Relaxed surfaces of Ru2GaGe (Fm-3m)

Miller indices refer to the conventional cell with roughly a = 6.0 Å. A slab's termination, or an adsorbate's site, needn't be the most stable one. Unless it was free, the lattice is the bulk crystal's, which may come from another functional.

A (320) slab (26 Ga, 26 Ge and 52 Ru atoms), relaxed in r2SCAN:
104
Lattice="5.9974 0 0 0 21.6241 0 0 0 25.2321" pbc="T T F"
Ge 2.999 3.799 7.387
Ga 2.999 14.648 7.353
Ru 1.448 1.91 7.811
Ru 4.549 1.91 7.811
Ga 2.999 10.691 7.841
Ru 1.468 12.69 7.79
Ru 4.53 12.69 7.79
Ga 0 21.437 7.893
Ge 2.999 21.574 8.036
Ge 0 10.675 8.077
Ru 1.502 8.726 8.593
Ru 4.495 8.726 8.593
Ru 1.52 19.54 8.6
Ru 4.478 19.54 8.6
Ga 2.999 6.668 8.711
Ga 0 17.469 8.653
Ge 0 6.677 8.846
Ge 2.999 17.505 8.888
Ru 1.489 4.648 9.198
Ru 4.508 4.648 9.198
Ru 1.502 15.485 9.231
Ru 4.496 15.485 9.231
Ga 0 13.429 9.639
Ga 2.999 2.474 9.74
Ge 0 2.568 9.672
Ge 2.999 13.262 9.716
Ru 1.501 0.414 10.215
Ru 4.496 0.414 10.215
Ru 1.475 11.24 10.202
Ru 4.523 11.24 10.202
Ge 2.999 9.172 10.538
Ga 0 9.125 10.584
Ge 0 19.946 10.55
Ga 2.999 19.967 10.595
Ru 1.496 7.021 11.022
Ru 4.501 7.021 11.022
Ru 1.501 17.849 11.041
Ru 4.496 17.849 11.041
Ge 2.999 5 11.257
Ge 0 15.828 11.346
Ga 2.999 15.81 11.313
Ga 0 5.006 11.363
Ru 1.493 2.983 11.726
Ru 4.505 2.983 11.726
Ru 1.498 13.791 11.729
Ru 4.499 13.791 11.729
Ga 0 0.877 12.203
Ge 2.999 0.854 12.2
Ge 0 11.687 12.19
Ga 2.999 11.668 12.186
Ru 1.519 9.561 12.604
Ru 4.479 9.561 12.604
Ru 1.48 20.38 12.628
Ru 4.518 20.38 12.628
Ga 2.999 7.44 13.029
Ge 0 7.463 13.032
Ga 0 18.273 13.046
Ge 2.999 18.254 13.042
Ru 1.506 5.334 13.506
Ru 4.491 5.334 13.506
Ru 1.5 16.15 13.503
Ru 4.497 16.15 13.503
Ga 2.999 3.311 13.869
Ga 0 14.131 13.919
Ge 2.999 14.113 13.886
Ge 0 3.317 13.975
Ru 1.503 1.296 14.21
Ru 4.495 1.296 14.21
Ru 1.497 12.092 14.191
Ru 4.5 12.092 14.191
Ga 0 9.975 14.637
Ga 2.999 20.816 14.648
Ge 2.999 9.995 14.682
Ge 0 20.769 14.694
Ru 1.498 7.903 15.017
Ru 4.5 7.903 15.017
Ru 1.524 18.701 15.03
Ru 4.474 18.701 15.03
Ga 0 5.843 15.492
Ge 0 16.679 15.516
Ge 2.999 5.748 15.56
Ga 2.999 16.512 15.593
Ru 1.51 3.669 16.034
Ru 4.488 3.669 16.034
Ru 1.497 14.456 16.001
Ru 4.5 14.456 16.001
Ge 0 12.437 16.344
Ge 2.999 1.64 16.386
Ga 0 1.649 16.521
Ru 1.479 10.401 16.633
Ru 4.518 10.401 16.633
Ga 2.999 12.472 16.579
Ru 1.497 21.215 16.639
Ru 4.501 21.215 16.639
Ge 0 8.367 17.197
Ge 2.999 19.266 17.155
Ga 2.999 8.504 17.339
Ru 1.55 6.407 17.421
Ru 4.447 6.407 17.421
Ru 1.531 17.251 17.442
Ru 4.466 17.251 17.442
Ga 0 19.25 17.391
Ge 0 4.518 17.845
Ga 0 15.293 17.879

A (110) slab (7 Ga, 7 Ge and 14 Ru atoms), relaxed in r2SCAN:
28
Lattice="4.2408 0 0 0 5.9974 0 0 0 27.1425" pbc="T T F"
Ga 0 0 7.069
Ge 0 2.999 7.212
Ru 2.12 1.504 7.299
Ru 2.12 4.494 7.299
Ge 2.12 0 9.312
Ga 2.12 2.999 9.339
Ru 0 1.499 9.385
Ru 0 4.499 9.385
Ge 0 2.999 11.447
Ga 0 0 11.468
Ru 2.12 1.496 11.459
Ru 2.12 4.502 11.459
Ge 2.12 0 13.571
Ru 0 1.505 13.571
Ga 2.12 2.999 13.571
Ru 0 4.493 13.571
Ga 0 0 15.674
Ru 2.12 1.496 15.684
Ge 0 2.999 15.695
Ru 2.12 4.502 15.684
Ge 2.12 0 17.831
Ru 0 1.499 17.757
Ga 2.12 2.999 17.804
Ru 0 4.499 17.757
Ru 2.12 1.504 19.844
Ru 2.12 4.494 19.844
Ge 0 2.999 19.931
Ga 0 0 20.074

A (210) slab (16 Ga, 16 Ge and 32 Ru atoms), relaxed in r2SCAN:
64
Lattice="5.9974 0 0 0 13.4107 0 0 0 25.1486" pbc="T T F"
Ge 2.999 3.705 7.43
Ga 2.999 10.43 7.366
Ru 1.42 1.92 8.091
Ru 4.577 1.92 8.091
Ru 1.415 8.62 8.075
Ru 4.582 8.62 8.075
Ga 2.999 6.701 8.352
Ga 0 13.243 8.39
Ge 2.999 0.049 8.563
Ge 0 6.624 8.612
Ru 1.511 4.736 9.152
Ru 4.487 4.736 9.152
Ru 1.541 11.447 9.181
Ru 4.457 11.447 9.181
Ga 2.999 2.638 9.944
Ge 0 2.751 9.887
Ge 2.999 9.316 9.916
Ga 0 9.493 9.88
Ru 1.5 0.633 10.665
Ru 4.497 0.633 10.665
Ru 1.496 7.341 10.654
Ru 4.501 7.341 10.654
Ge 2.999 5.375 11.14
Ga 0 5.366 11.246
Ge 0 12.078 11.208
Ga 2.999 12.073 11.204
Ru 1.5 3.4 11.848
Ru 4.498 3.4 11.848
Ru 1.503 10.101 11.857
Ru 4.494 10.101 11.857
Ge 2.999 1.317 12.591
Ga 0 1.363 12.564
Ga 2.999 8.025 12.584
Ge 0 8.07 12.558
Ru 1.499 5.987 13.3
Ru 4.499 5.987 13.3
Ru 1.495 12.697 13.291
Ru 4.502 12.697 13.291
Ga 2.999 4.021 13.902
Ga 0 10.725 13.944
Ge 2.999 10.72 13.941
Ge 0 4.013 14.008
Ru 1.503 2.047 14.494
Ru 4.495 2.047 14.494
Ru 1.498 8.754 14.484
Ru 4.499 8.754 14.484
Ge 0 0.072 15.233
Ga 0 6.749 15.205
Ge 2.999 6.637 15.261
Ga 2.999 13.306 15.269
Ru 1.488 4.651 15.996
Ru 4.509 4.651 15.996
Ru 1.458 11.352 15.968
Ru 4.54 11.352 15.968
Ge 2.999 2.763 16.537
Ge 0 9.338 16.585
Ga 0 2.687 16.797
Ga 2.999 9.555 16.758
Ru 1.583 0.768 17.074
Ru 4.414 0.768 17.074
Ru 1.579 7.467 17.058
Ru 4.419 7.467 17.058
Ge 0 5.682 17.719
Ga 0 12.369 17.782

A (531) slab (22 Ga, 22 Ge and 44 Ru atoms), relaxed in r2SCAN:
88
Lattice="7.3453 0 0 2.4484 14.4852 0 0 0 25.5713" pbc="T T F"
Ga 0.273 0.149 7.279
Ru 2.599 1.02 7.625
Ru 3.698 8.249 7.657
Ge 4.95 1.798 7.781
Ge 6.144 8.951 7.832
Ru 7.363 2.503 8.092
Ga 2.458 3.457 8.071
Ru 8.601 9.697 8.105
Ga 3.681 10.684 8.094
Ru 4.918 4.134 8.596
Ru 6.099 11.363 8.611
Ge 7.376 4.963 8.721
Ge 8.562 12.111 8.735
Ru 2.477 5.791 9.036
Ru 3.634 13.057 8.968
Ga 4.893 6.614 9.145
Ga 6.069 13.824 9.139
Ru 5.996 0.102 9.335
Ru 7.323 7.378 9.431
Ge 2.428 8.256 9.738
Ge 1.277 1.081 9.752
Ru 3.697 1.859 10.119
Ru 4.945 9.053 10.086
Ga 6.124 2.668 10.269
Ga 7.335 9.933 10.279
Ru 2.492 10.726 10.51
Ru 1.18 3.532 10.574
Ge 3.659 4.333 10.747
Ge 4.877 11.563 10.769
Ru 6.087 5.225 11.056
Ru 7.408 12.424 11.077
Ga 2.451 13.23 11.204
Ga 1.216 5.99 11.253
Ru 4.939 14.024 11.512
Ru 3.595 6.86 11.572
Ge 6.119 7.638 11.734
Ge 4.897 0.406 11.762
Ru 7.358 1.145 11.938
Ru 8.492 8.496 12.01
Ga 2.45 2.061 12.29
Ga 3.663 9.307 12.294
Ru 5.003 2.868 12.552
Ru 6.059 10.192 12.563
Ge 7.349 3.741 12.796
Ge 8.566 10.951 12.775
Ru 2.511 4.5 13.008
Ru 3.566 11.824 13.019
Ga 4.907 5.386 13.277
Ga 6.12 12.631 13.281
Ru 7.423 6.196 13.561
Ru 8.557 13.547 13.633
Ge 2.451 7.055 13.837
Ge 3.673 14.287 13.81
Ru 4.975 7.833 14
Ru 3.63 0.668 14.059
Ga 7.354 8.702 14.318
Ga 6.119 1.462 14.367
Ru 1.162 2.268 14.495
Ru 2.483 9.467 14.515
Ge 3.693 3.129 14.802
Ge 4.911 10.359 14.824
Ru 7.39 11.16 14.997
Ru 6.077 3.966 15.061
Ga 1.235 4.76 15.292
Ga 2.445 12.024 15.302
Ru 3.625 5.639 15.485
Ru 4.873 12.833 15.452
Ge 6.141 6.436 15.833
Ge 7.293 13.612 15.82
Ru 1.246 7.314 16.14
Ru 0.125 0.105 16.236
Ga 2.5 0.869 16.432
Ga 3.677 8.078 16.426
Ru 6.093 8.902 16.535
Ru 4.936 1.635 16.603
Ge 7.353 2.581 16.836
Ge 8.539 9.729 16.85
Ru 2.471 3.329 16.96
Ru 3.652 10.558 16.975
Ga 4.889 4.008 17.477
Ru 7.313 4.995 17.466
Ga 6.112 11.235 17.5
Ru 8.552 12.189 17.48
Ge 2.426 5.741 17.74
Ge 3.62 12.895 17.79
Ru 4.871 6.443 17.914
Ru 5.971 13.672 17.946
Ga 5.848 0.058 18.292

A (320) slab (26 Ga, 26 Ge and 52 Ru atoms), relaxed in r2SCAN:
104
Lattice="5.9974 0 0 0 21.6241 0 0 0 25.2321" pbc="T T F"
Ru 1.482 1.778 7.381
Ru 4.515 1.778 7.381
Ga 0 21.393 7.514
Ga 2.999 10.527 7.641
Ge 0 10.505 7.661
Ge 2.999 21.459 7.683
Ru 1.496 8.598 8.137
Ru 4.502 8.598 8.137
Ga 2.999 6.506 8.18
Ru 1.511 19.472 8.244
Ru 4.487 19.472 8.244
Ga 0 17.419 8.333
Ge 0 6.559 8.41
Ge 2.999 17.454 8.528
Ru 1.491 4.567 8.918
Ru 4.507 4.567 8.918
Ru 1.507 15.48 9.011
Ru 4.49 15.48 9.011
Ga 0 13.426 9.098
Ge 0 2.485 9.228
Ga 2.999 2.512 9.226
Ge 2.999 13.444 9.267
Ru 1.502 11.387 9.495
Ru 4.496 11.387 9.495
Ru 1.508 0.403 9.797
Ru 4.489 0.403 9.797
Ge 2.999 9.109 10.073
Ga 0 9.193 10.082
Ge 0 19.934 10.191
Ga 2.999 19.941 10.231
Ru 1.484 7.069 10.559
Ru 4.513 7.069 10.559
Ru 1.504 17.865 10.739
Ru 4.493 17.865 10.739
Ga 0 4.983 10.917
Ge 2.999 5.012 10.872
Ge 0 15.799 11.013
Ga 2.999 15.796 11.06
Ru 1.488 2.882 11.361
Ru 4.509 2.882 11.361
Ru 1.487 13.72 11.387
Ru 4.51 13.72 11.387
Ge 0 11.708 11.708
Ga 2.999 11.698 11.678
Ga 0 0.838 11.827
Ge 2.999 0.836 11.809
Ru 1.508 9.674 12.059
Ru 4.489 9.674 12.059
Ru 1.482 20.415 12.257
Ru 4.515 20.415 12.257
Ge 0 7.498 12.529
Ga 2.999 7.503 12.527
Ga 0 18.28 12.705
Ge 2.999 18.285 12.703
Ru 1.516 5.368 12.975
Ru 4.481 5.368 12.975
Ru 1.49 16.109 13.173
Ru 4.507 16.109 13.173
Ge 0 3.322 13.423
Ga 2.999 3.32 13.405
Ge 2.999 14.075 13.524
Ga 0 14.085 13.554
Ru 1.511 12.063 13.845
Ru 4.486 12.063 13.845
Ru 1.511 1.276 13.871
Ru 4.487 1.276 13.871
Ga 0 9.986 14.172
Ge 2.999 9.983 14.219
Ga 2.999 20.8 14.315
Ge 0 20.771 14.36
Ru 1.494 7.918 14.493
Ru 4.503 7.918 14.493
Ru 1.515 18.713 14.673
Ru 4.483 18.713 14.673
Ga 0 5.842 15.001
Ge 2.999 5.849 15.041
Ga 2.999 16.589 15.15
Ge 0 16.674 15.159
Ru 1.491 3.755 15.435
Ru 4.507 3.755 15.435
Ru 1.497 14.395 15.737
Ru 4.501 14.395 15.737
Ga 0 1.646 16.006
Ge 2.999 1.674 16.004
Ge 0 12.339 15.965
Ga 2.999 12.356 16.134
Ru 1.492 10.303 16.221
Ru 4.506 10.303 16.221
Ru 1.508 21.216 16.315
Ru 4.49 21.216 16.315
Ge 0 8.329 16.704
Ge 2.999 19.224 16.822
Ga 2.999 8.363 16.899
Ru 1.488 6.31 16.988
Ru 4.509 6.31 16.988
Ru 1.503 17.184 17.095
Ru 4.494 17.184 17.095
Ga 0 19.277 17.052
Ge 0 4.323 17.549
Ga 0 15.256 17.591
Ge 2.999 15.277 17.571
Ga 2.999 4.389 17.718
Ru 1.517 2.381 17.851
Ru 4.481 2.381 17.851

A (531) slab (11 Ga, 11 Ge and 22 Ru atoms), relaxed in r2SCAN with the first 16 atoms held:
44
Lattice="7.3453 0 0 -1.2242 7.2426 0 0 0 25.3179" pbc="T T F"
Ge 2.448 2.897 10.758
Ru 1.224 5.173 11.012
Ga 1.224 0.207 11.265
Ru 0 2.483 11.518
Ge 6.121 4.759 11.772
Ru 4.897 7.036 12.025
Ga 4.897 2.069 12.279
Ru 3.673 4.346 12.532
Ge 2.448 6.622 12.786
Ru 2.448 1.655 13.039
Ga 1.224 3.932 13.293
Ru 0 6.208 13.546
Ge 0 1.242 13.799
Ru 6.121 3.518 14.053
Ga 4.897 5.794 14.306
Ru 4.897 0.828 14.56
Ga 7.172 0.24 7.289
Ru 5.902 2.367 7.62
Ge 4.786 4.574 7.783
Ga 3.524 1.801 8.043
Ru 3.666 6.813 8.088
Ru 2.475 4.115 8.572
Ge 1.276 6.406 8.734
Ru 1.206 1.424 8.984
Ga 0.035 3.697 9.125
Ru 6.223 5.939 9.389
Ge 6.063 1.069 9.761
Ru 4.915 3.362 10.093
Ga 3.688 5.592 10.273
Ru 3.656 0.639 10.536
Ge 3.665 3.127 14.824
Ru 2.451 5.375 15.023
Ga 2.446 0.422 15.301
Ru 1.204 2.666 15.492
Ge 0 4.993 15.831
Ru 7.29 0.033 16.122
Ga 6.119 2.278 16.435
Ru 4.944 4.552 16.545
Ge 3.659 6.8 16.841
Ru 3.671 1.866 16.992
Ga 2.598 4.14 17.428
Ru 1.25 6.364 17.458
Ge 1.3 1.418 17.731
Ru 0.198 3.728 17.912
